Relaxed crystal structures

CuO (P21/c), relaxed in r2SCAN+U:
{"group": "P2_1/a", "cell": {"a": 15.938, "b": 5.421, "c": 2.902, "beta": 93.77}, "sites": [["Cu", "2a", 0, 0, 0], ["Cu", "4e", 0.1702, 0.1928, -0.0086], ["Cu", "2d", 0, 0.5, 0.5], ["Cu", "4e", 0.8359, 0.3037, 0.5205], ["O", "4e", 0.0551, 0.321, 0.0174], ["O", "4e", 0.8877, 0.1196, 0.0391], ["O", "4e", 0.2204, 0.5208, 0.0008]]}

CuO (Cccm), relaxed in HSE06:
{"group": "Cccm", "cell": {"a": 2.954, "b": 5.118, "c": 15.624}, "sites": [["Cu", "4d", 0, 0.5, 0], ["Cu", "8k", 0.25, 0.25, 0.1667], ["O", "4a", 0, 0, 0.25], ["O", "8i", 0, 0, 0.0834]]}
